Relaxed point defects in NiRuS4 (P21/c)

Each is one defect in a periodic cell, named by the atoms that it adds and removes. Nearby atoms may have rearranged, and its site needn't be the most stable one. Unless it was free, the lattice is the bulk crystal's, which may come from another functional.

One interstitial He atom (HeNi8Ru8S32), relaxed in r2SCAN with the lattice free:
49
Lattice="-0.0353 -5.6762 5.6818 -5.6871 -5.6756 -0.0276 17.1289 5.6796 -11.2757" pbc="T T T"
S 10.789 -0.57 -9.065
S 14.764 2.299 -9.019
Ni 11.427 -2.785 -8.451
Ru 14.243 0.013 -8.435
S 12.039 0.629 -7.877
S 7.928 -2.15 -7.823
S 5.088 -2.219 -6.253
S 9.153 0.655 -6.283
S 10.763 -2.214 -6.224
S 14.826 0.653 -6.245
Ni 11.398 -5.65 -5.632
Ru 8.546 -2.811 -5.637
Ru 14.221 -2.798 -5.62
Ni 11.396 0.026 -5.635
S 6.335 -3.409 -5.07
S 12.016 -3.401 -5.05
S 7.964 -0.609 -5.013
S 13.642 -0.605 -4.978
S 3.455 -3.45 -3.479
S 9.137 -3.448 -3.444
S 5.068 -0.579 -3.431
S 10.759 -0.573 -3.392
Ru 8.532 -5.64 -2.801
Ni 0.018 -2.847 -2.827
Ni 5.704 -2.819 -2.832
Ni 11.363 -2.807 -2.79
Ru 8.548 0.023 -2.819
S 0.646 -5.067 -2.269
S 6.322 -5.046 -2.231
S 2.274 -2.185 -2.213
S 7.957 -2.184 -2.181
S -2.293 -5.022 -0.72
S 3.447 -5.016 -0.643
S -0.615 -2.234 -0.584
S 5.094 -2.234 -0.593
Ni 0.092 -5.744 -0.097
Ru 2.848 -8.495 0.001
Ni 5.684 -5.654 0.012
Ru 2.872 -2.794 -0.013
S -3.428 -6.273 0.6
S 2.259 -6.294 0.615
S 0.72 -3.371 0.563
S 6.32 -3.422 0.605
He -1.098 -4.483 1.149
S 3.415 -3.453 2.204
S -0.649 -6.363 2.301
Ru 2.802 -5.659 2.82
S 0.581 -5.077 3.407
S -3.459 -7.861 3.455

One interstitial O atom (Ni16ORu16S64), relaxed in r2SCAN with the lattice free:
97
Lattice="-0.0499 -0.0083 11.3427 -11.3386 0.0035 -0.0765 5.7476 -11.368 -16.9674" pbc="T T T"
S -4.97 -10.761 -13.626
S 0.685 -10.793 -13.604
S -2.184 -10.749 -12.004
S 3.49 -10.742 -11.962
Ni -5.61 -11.367 -11.386
Ru -2.766 -8.544 -11.374
Ru 2.888 -8.55 -11.336
S 0.702 -9.251 -10.848
S -4.985 -9.121 -10.797
O -0.101 -7.243 -9.323
S -2.203 -9.215 -9.167
S -6.276 -6.297 -9.15
S 3.476 -9.183 -9.126
Ni -5.618 -8.534 -8.558
Ni 0.098 -8.83 -8.386
S -4.997 -10.774 -7.961
S 0.678 -10.898 -7.878
S -3.349 -7.899 -7.915
S 2.306 -7.937 -7.843
S -7.891 -5.061 -6.373
S -2.212 -10.754 -6.332
S 3.462 -10.749 -6.288
S -0.58 -7.968 -6.271
S -6.253 -7.943 -6.311
S -2.221 -5.047 -6.332
Ni -5.638 -11.364 -5.721
Ru -2.796 -8.54 -5.702
Ru 2.882 -8.545 -5.654
Ni -5.647 -5.7 -5.721
Ni 0.021 -5.693 -5.685
S -5.008 -9.129 -5.127
S 0.663 -9.145 -5.072
S -3.396 -6.334 -5.078
S -5.022 -3.456 -5.135
S 0.645 -3.43 -5.086
S 2.272 -6.335 -5.031
S -2.223 -9.172 -3.5
S -6.277 -6.302 -3.479
S -0.61 -6.303 -3.451
S -7.903 -3.498 -3.542
S -2.226 -3.49 -3.505
S 3.449 -9.174 -3.449
Ni -5.646 -8.535 -2.878
Ru -2.818 -5.697 -2.877
Ni -5.662 -2.873 -2.894
Ni 0.016 -2.84 -2.858
Ni 0.013 -8.548 -2.843
Ru 2.849 -5.703 -2.831
S -5.032 -5.101 -2.294
S 0.643 -5.088 -2.282
S -9.078 -2.224 -2.276
S -3.4 -7.906 -2.231
S 2.261 -7.913 -2.192
S -3.406 -2.228 -2.243
S -7.918 -5.069 -0.695
S -2.248 -5.043 -0.688
S -0.596 -7.984 -0.61
S -6.284 -7.937 -0.632
S -6.288 -2.275 -0.644
S -0.627 -2.214 -0.623
Ni -0.011 -5.543 -0.087
Ru -8.503 -2.844 -0.075
Ni -5.67 -5.703 -0.047
Ru -2.838 -2.84 -0.036
Ni -5.665 -0.037 -0.043
S -5.045 -3.458 0.541
S -3.409 -6.331 0.593
S 2.21 -6.326 0.635
S 0.63 -3.384 0.555
S -9.088 -0.635 0.556
S -3.42 -0.639 0.604
S -0.722 -5.869 2.13
S -7.938 -3.489 2.131
S -2.281 -3.429 2.173
S -6.305 -0.622 2.174
S -0.631 -0.587 2.227
Ru 2.799 -5.695 2.843
Ru -2.837 -5.645 2.802
Ni -5.695 -2.861 2.784
Ni -0.004 -2.784 2.836
Ru -8.508 -0.004 2.76
Ru -2.847 -0.002 2.807
S -5.099 -5.104 3.389
S -9.096 -2.195 3.399
S -3.454 -2.195 3.448
S 0.639 -4.966 3.488
S -6.318 -2.273 5.025
S -0.648 -2.241 5.079
Ru -8.531 -2.857 5.6
Ru -2.859 -2.852 5.642
Ni -5.683 -0.047 5.586
S -9.12 -0.649 6.228
S -3.44 -0.654 6.273
S -6.335 -0.662 7.851
S -0.65 -0.607 7.893
Ru -8.549 -0.029 8.432
Ru -2.858 -0.035 8.476

One interstitial N atom (NNi16Ru16S64, net moment 1 μB), relaxed in r2SCAN with the lattice free:
97
Lattice="-0.0487 -0.0222 11.3376 -11.3292 -0.013 -0.0779 5.7244 -11.3365 -16.9452" pbc="T T T"
Ru 2.888 -11.34 -14.136
S -4.991 -10.777 -13.599
S 0.68 -10.718 -13.554
S -2.204 -10.737 -11.975
S -6.252 -8.006 -11.984
S 3.46 -10.732 -11.932
Ni 0.034 -11.347 -11.319
Ru -2.791 -8.532 -11.342
Ru 2.867 -8.525 -11.309
S -4.998 -9.16 -10.762
S 0.654 -9.102 -10.735
S -2.216 -9.161 -9.14
S 3.439 -9.163 -9.104
S -0.597 -6.271 -9.094
S -6.283 -6.446 -9.005
Ni -5.648 -8.584 -8.476
Ni 0.024 -8.509 -8.497
Ru -2.822 -5.699 -8.51
Ru 2.877 -5.7 -8.471
S -5.014 -10.792 -7.927
S 0.649 -10.738 -7.916
S -3.4 -7.901 -7.872
S 2.261 -7.883 -7.838
S -7.883 -5.066 -6.351
S -2.24 -10.708 -6.314
S 3.453 -10.712 -6.277
S -6.265 -7.961 -6.259
S -0.614 -7.916 -6.252
S -2.23 -5.054 -6.315
Ni -0.002 -11.29 -5.686
Ru -2.824 -8.526 -5.671
Ni -5.638 -5.706 -5.688
Ni 0.014 -5.679 -5.667
Ru 2.85 -8.518 -5.638
S -5.023 -9.149 -5.08
S 0.632 -9.1 -5.067
S -5.019 -3.448 -5.11
S 0.645 -3.441 -5.081
S -3.41 -6.319 -5.038
S 2.255 -6.312 -5.013
S -2.242 -9.166 -3.469
S -6.282 -6.298 -3.452
S -7.897 -3.491 -3.528
S -2.235 -3.487 -3.479
S 3.424 -9.161 -3.436
S -0.626 -6.284 -3.42
Ni -5.661 -8.567 -2.862
Ni -5.653 -2.83 -2.877
Ni 0.001 -8.517 -2.82
Ru -2.838 -5.691 -2.835
Ru 2.83 -5.69 -2.808
Ni 0.018 -2.852 -2.837
S -9.073 -2.223 -2.268
S -3.421 -7.908 -2.207
S 2.243 -7.893 -2.173
S -5.049 -5.108 -2.239
S 0.622 -5.089 -2.231
S -3.405 -2.199 -2.228
S -7.915 -5.097 -0.704
S -6.331 -2.076 -0.744
S -0.637 -7.935 -0.579
S -2.282 -5.06 -0.63
S -0.579 -2.262 -0.6
Ni -5.726 -5.959 -0.078
Ru -8.463 -2.848 -0.072
Ni -11.308 -0.031 -0.082
Ni -0.013 -5.692 0.011
Ru -2.827 -2.8 -0.026
S -3.449 -6.372 0.627
S 0.651 -3.456 0.592
S -4.959 -3.096 0.608
S -9.071 -0.653 0.565
S -3.397 -0.59 0.599
S 2.237 -6.335 0.66
N -5.595 -4.436 0.869
S -7.849 -3.493 2.137
S -2.27 -3.497 2.191
S -6.296 -0.568 2.201
S -0.631 -0.623 2.233
Ni -0.006 -2.862 2.83
Ru -8.502 -0.019 2.768
Ni -5.665 -2.705 2.858
S -5.083 -5.175 3.426
S 0.607 -5.091 3.426
S -9.092 -2.247 3.389
S -3.434 -2.212 3.459
S -6.314 -2.266 5.058
S -0.647 -2.273 5.076
Ru -8.52 -2.879 5.608
Ru -2.861 -2.867 5.655
Ni -0.019 -0.037 5.663
S -9.108 -0.676 6.234
S -3.45 -0.658 6.276
S -6.32 -0.608 7.841
S -0.658 -0.638 7.904
Ru -8.531 -0.032 8.431
Ru -2.868 -0.022 8.471

One interstitial Cu atom (CuNi16Ru16S64, net moment 3 μB), relaxed in r2SCAN with the lattice free:
97
Lattice="-0.0204 -0.0362 11.3487 -11.3887 0.0392 -0.1061 -17.0135 -11.2469 -17.1462" pbc="T T T"
Ru -25.586 -11.207 -14.378
S -22.075 -10.684 -13.768
S -16.397 -10.661 -13.686
S -24.963 -10.623 -12.184
S -19.261 -10.632 -12.113
Ru -19.852 -8.422 -11.489
Ru -14.154 -8.459 -11.433
S -22.071 -9.02 -10.937
S -16.381 -9.041 -10.866
S -24.959 -9.057 -9.341
S -19.275 -9.079 -9.283
S -17.637 -6.242 -9.207
S -11.93 -6.232 -9.173
Ru -25.574 -11.241 -8.722
Ni -22.702 -8.42 -8.69
Ru -19.868 -5.603 -8.657
Ni -17.023 -8.466 -8.622
Ru -14.133 -5.663 -8.576
S -22.082 -10.645 -8.109
S -16.397 -10.685 -8.029
S -20.447 -7.809 -8.017
S -14.751 -7.837 -7.962
S -16.356 -5.176 -7.934
S -25.011 -10.582 -6.523
S -19.286 -10.665 -6.429
S -17.658 -7.873 -6.361
S -13.572 -4.998 -6.374
S -11.96 -7.86 -6.33
S -7.891 -5.015 -6.344
Ni -22.768 -11.177 -5.917
Ru -14.189 -8.453 -5.756
Ru -19.877 -8.447 -5.81
Ni -17.019 -5.65 -5.743
Ni -11.333 -5.634 -5.736
S -22.097 -9.009 -5.254
S -16.405 -9.052 -5.18
S -20.464 -6.239 -5.187
S -16.4 -3.374 -5.16
S -10.714 -3.398 -5.156
S -14.766 -6.252 -5.105
S -24.999 -9.049 -3.658
S -19.298 -9.087 -3.609
S -17.658 -6.217 -3.518
S -11.969 -6.241 -3.493
S -13.605 -3.427 -3.541
S -7.925 -3.446 -3.531
Ni -22.721 -8.448 -3.002
Ru -19.882 -5.608 -2.984
Ni -17.037 -8.463 -2.938
Ru -14.183 -5.635 -2.903
Ni -11.362 -2.803 -2.919
Ni -5.65 -2.824 -2.858
S -20.466 -7.819 -2.343
S -14.775 -7.836 -2.279
S -16.399 -5.024 -2.315
S -10.712 -5.049 -2.312
S -9.154 -2.165 -2.304
S -3.408 -2.21 -2.173
S -6.441 -2.032 -0.836
S -17.653 -7.871 -0.696
S -11.956 -7.906 -0.66
S -13.57 -5.037 -0.709
S -7.901 -5.003 -0.689
S -11.99 -2.199 -0.67
Ni -16.979 -5.674 -0.113
Ni -11.338 -5.66 -0.07
Ru -14.176 -2.844 -0.079
Ru -8.577 -2.763 -0.114
Ni -11.382 0.038 -0.087
S -20.466 -6.247 0.476
S -10.755 -3.408 0.504
S -9.166 -0.576 0.545
S -14.74 -6.326 0.567
S -3.436 -0.656 0.627
S -16.169 -3.682 0.693
Ni -6.404 -2.49 1.186
S -13.526 -3.473 2.14
S -8.014 -3.5 2.107
S -6.403 -0.463 2.08
S -12.01 -0.572 2.159
Ni -11.349 -2.82 2.773
Ru -2.83 -0.018 2.826
Cu -5.342 -3.075 3.211
S -10.704 -5.072 3.368
S -14.691 -2.177 3.403
S -9.116 -2.175 3.421
S -11.979 -2.235 5.02
S -6.295 -2.249 5.102
Ru -14.175 -2.819 5.604
Ru -8.519 -2.847 5.628
Ni -11.387 0.01 5.588
Ni -5.687 -0.019 5.631
S -9.13 -0.635 6.234
S -3.421 -0.658 6.307
S -12.027 -0.597 7.831
S -6.33 -0.591 7.85
Ru -2.852 -0.032 8.509

One interstitial F atom (FNi16Ru16S64, net moment 1 μB), relaxed in r2SCAN with the lattice free:
97
Lattice="-0.0577 -0.0021 11.3372 -11.3508 -0.0205 -0.069 5.7413 -11.3708 -16.9693" pbc="T T T"
Ru 2.907 -11.37 -14.181
S -4.983 -10.803 -13.632
S 0.692 -10.761 -13.61
S -2.213 -10.726 -12.006
S 3.536 -10.688 -11.999
Ni -5.607 -11.391 -11.402
Ni 0.01 -11.296 -11.385
Ru -2.799 -8.535 -11.369
Ru 2.893 -8.515 -11.352
S -5.002 -9.146 -10.791
S 0.668 -9.108 -10.769
S -2.227 -9.169 -9.162
S -6.272 -6.309 -9.158
S 3.45 -9.17 -9.148
S -0.601 -6.291 -9.116
Ni -5.654 -8.585 -8.571
Ru -2.822 -11.376 -8.527
Ni 0.026 -8.524 -8.517
S -5.043 -10.813 -7.963
S 0.647 -10.752 -7.91
S -3.405 -7.912 -7.903
S 2.268 -7.904 -7.882
S -6.301 -8.09 -6.362
S -7.928 -5.121 -6.387
S -2.24 -10.762 -6.33
S 3.431 -10.765 -6.303
S -0.619 -7.941 -6.273
S -2.25 -5.06 -6.325
Ni -5.761 -6.053 -5.802
Ni 0.009 -11.38 -5.676
Ru -2.82 -8.56 -5.698
Ru 2.838 -8.564 -5.678
Ni 0.01 -5.699 -5.687
S -5.031 -9.203 -5.124
S 0.625 -9.131 -5.093
S -3.424 -6.368 -5.072
S 0.686 -3.452 -5.099
S 2.245 -6.342 -5.041
F -5.602 -4.415 -4.972
S -2.244 -9.182 -3.498
S 3.423 -9.178 -3.478
S -7.875 -3.495 -3.526
S -2.222 -3.493 -3.492
S -6.325 -6.42 -3.416
S -0.627 -6.291 -3.448
Ni -5.679 -8.584 -2.864
Ni -0.001 -8.531 -2.857
Ru -2.845 -5.707 -2.871
Ni 0.022 -2.855 -2.856
Ru 2.843 -5.705 -2.836
Ni -5.657 -2.779 -2.8
S -5.064 -5.124 -2.312
S 0.629 -5.089 -2.265
S -9.082 -2.235 -2.276
S -3.432 -7.913 -2.236
S 2.243 -7.897 -2.209
S -3.397 -2.207 -2.212
S -7.928 -5.079 -0.705
S -2.257 -5.066 -0.669
S -6.301 -7.956 -0.634
S -0.641 -7.93 -0.613
S -6.3 -2.26 -0.615
S -0.618 -2.262 -0.607
Ni -5.677 -5.703 -0.056
Ru -8.508 -2.87 -0.066
Ni -0.012 -5.69 -0.023
Ru -2.833 -2.859 -0.027
Ni 0.008 -0.03 -0.015
S -5.045 -3.463 0.549
S -3.442 -6.328 0.6
S 2.23 -6.319 0.622
S 0.627 -3.452 0.571
S -9.095 -0.669 0.567
S -3.429 -0.651 0.6
S -7.933 -3.509 2.135
S -2.256 -3.497 2.171
S -6.299 -0.606 2.184
S -0.627 -0.616 2.221
Ru -2.87 -5.699 2.804
Ru 2.798 -5.697 2.827
Ni -5.672 -2.863 2.79
Ni 0.001 -2.858 2.811
Ru -8.515 -0.02 2.765
S -5.09 -5.132 3.399
S 0.593 -5.098 3.409
S -9.102 -2.235 3.398
S -3.414 -2.207 3.426
S -0.589 -2.26 5.039
S -6.348 -2.154 4.967
Ru -8.511 -2.864 5.605
Ru -2.804 -2.812 5.621
S -9.117 -0.654 6.233
S -3.44 -0.585 6.241
S -4.88 -2.657 6.385
S -0.672 -0.616 7.882
S -6.381 -0.546 7.892
Ru -2.887 -0.006 8.462

One interstitial C atom (CNi16Ru16S64), relaxed in r2SCAN with the lattice free:
97
Lattice="-0.0846 -0.0267 11.3775 -11.374 -0.0407 -0.0428 5.7729 -11.2647 -17.0182" pbc="T T T"
Ru 2.91 -11.277 -14.185
S -4.986 -10.725 -13.613
S 0.698 -10.698 -13.611
S -2.18 -10.68 -12.01
S 3.492 -10.665 -11.986
Ru -2.741 -8.459 -11.428
Ru 2.909 -8.459 -11.362
S -4.979 -9.086 -10.792
S 0.713 -9.06 -10.804
S 3.435 -9.123 -9.162
S -2.09 -9.034 -9.21
S -0.452 -6.212 -9.197
S -6.237 -6.28 -9.143
Ni -5.821 -8.653 -8.581
Ni 0.121 -8.471 -8.555
Ru -2.827 -11.275 -8.513
C -2.809 -7.632 -8.431
S -5.07 -10.748 -7.949
S 0.658 -10.707 -7.925
S 2.289 -7.831 -7.87
S -4.078 -7.94 -7.442
S -7.891 -5.053 -6.352
S -2.259 -10.698 -6.297
S 3.422 -10.682 -6.29
S -0.655 -7.919 -6.267
S -2.18 -5.069 -6.35
S -6.412 -7.929 -6.175
Ni -5.658 -5.668 -5.691
Ni 0.031 -5.657 -5.684
Ru -2.871 -8.559 -5.582
Ru 2.818 -8.486 -5.636
S 0.597 -9.088 -5.081
S -5.012 -3.437 -5.129
S 0.676 -3.415 -5.108
S -5.118 -9.138 -5
S -3.414 -6.298 -5.04
S 2.266 -6.269 -5.031
S -7.91 -3.473 -3.515
S -2.227 -3.473 -3.51
S -2.236 -9.143 -3.443
S 3.408 -9.112 -3.441
S -6.297 -6.272 -3.443
S -0.606 -6.256 -3.445
Ru -8.512 -5.678 -2.873
Ru -2.818 -5.658 -2.868
Ni -5.665 -2.842 -2.874
Ni 0.022 -2.833 -2.86
Ni -5.699 -8.514 -2.815
Ni 0.001 -8.489 -2.831
S -5.039 -5.072 -2.269
S 0.649 -5.05 -2.26
S -9.093 -2.201 -2.25
S -3.434 -7.869 -2.211
S 2.252 -7.838 -2.185
S -3.417 -2.217 -2.234
S -7.92 -5.059 -0.672
S -2.221 -5.018 -0.686
S -6.319 -7.927 -0.591
S -0.62 -7.893 -0.609
S -6.304 -2.261 -0.619
S -0.617 -2.234 -0.604
Ni -5.675 -5.681 -0.023
Ni 0.041 -5.643 -0.028
Ru -8.521 -2.862 -0.038
Ru -2.832 -2.832 -0.03
Ni -5.692 -0.028 -0.027
Ni -0.012 -0.013 0.009
S -3.383 -6.287 0.56
S 2.269 -6.277 0.642
S -5.048 -3.445 0.56
S 0.639 -3.415 0.578
S -9.122 -0.681 0.605
S -3.441 -0.647 0.618
S -7.942 -3.506 2.171
S -2.245 -3.434 2.182
S -6.324 -0.638 2.222
S -0.641 -0.608 2.257
Ru -2.691 -5.714 2.707
Ru -8.533 -5.697 2.817
Ni -5.69 -2.877 2.811
Ni -0.005 -2.829 2.839
Ru -8.537 -0.048 2.813
S -5.042 -5.117 3.388
S 0.639 -5.053 3.436
S -9.13 -2.246 3.443
S -3.45 -2.22 3.457
S -6.345 -2.283 5.067
S -0.66 -2.264 5.086
Ni -11.401 -0.066 5.637
Ru -8.564 -2.876 5.655
Ru -2.878 -2.871 5.661
Ni -5.717 -0.04 5.653
S -9.153 -0.663 6.288
S -3.474 -0.677 6.298
S -0.693 -0.667 7.922
S -6.384 -0.62 7.912
Ru -2.915 -0.052 8.507
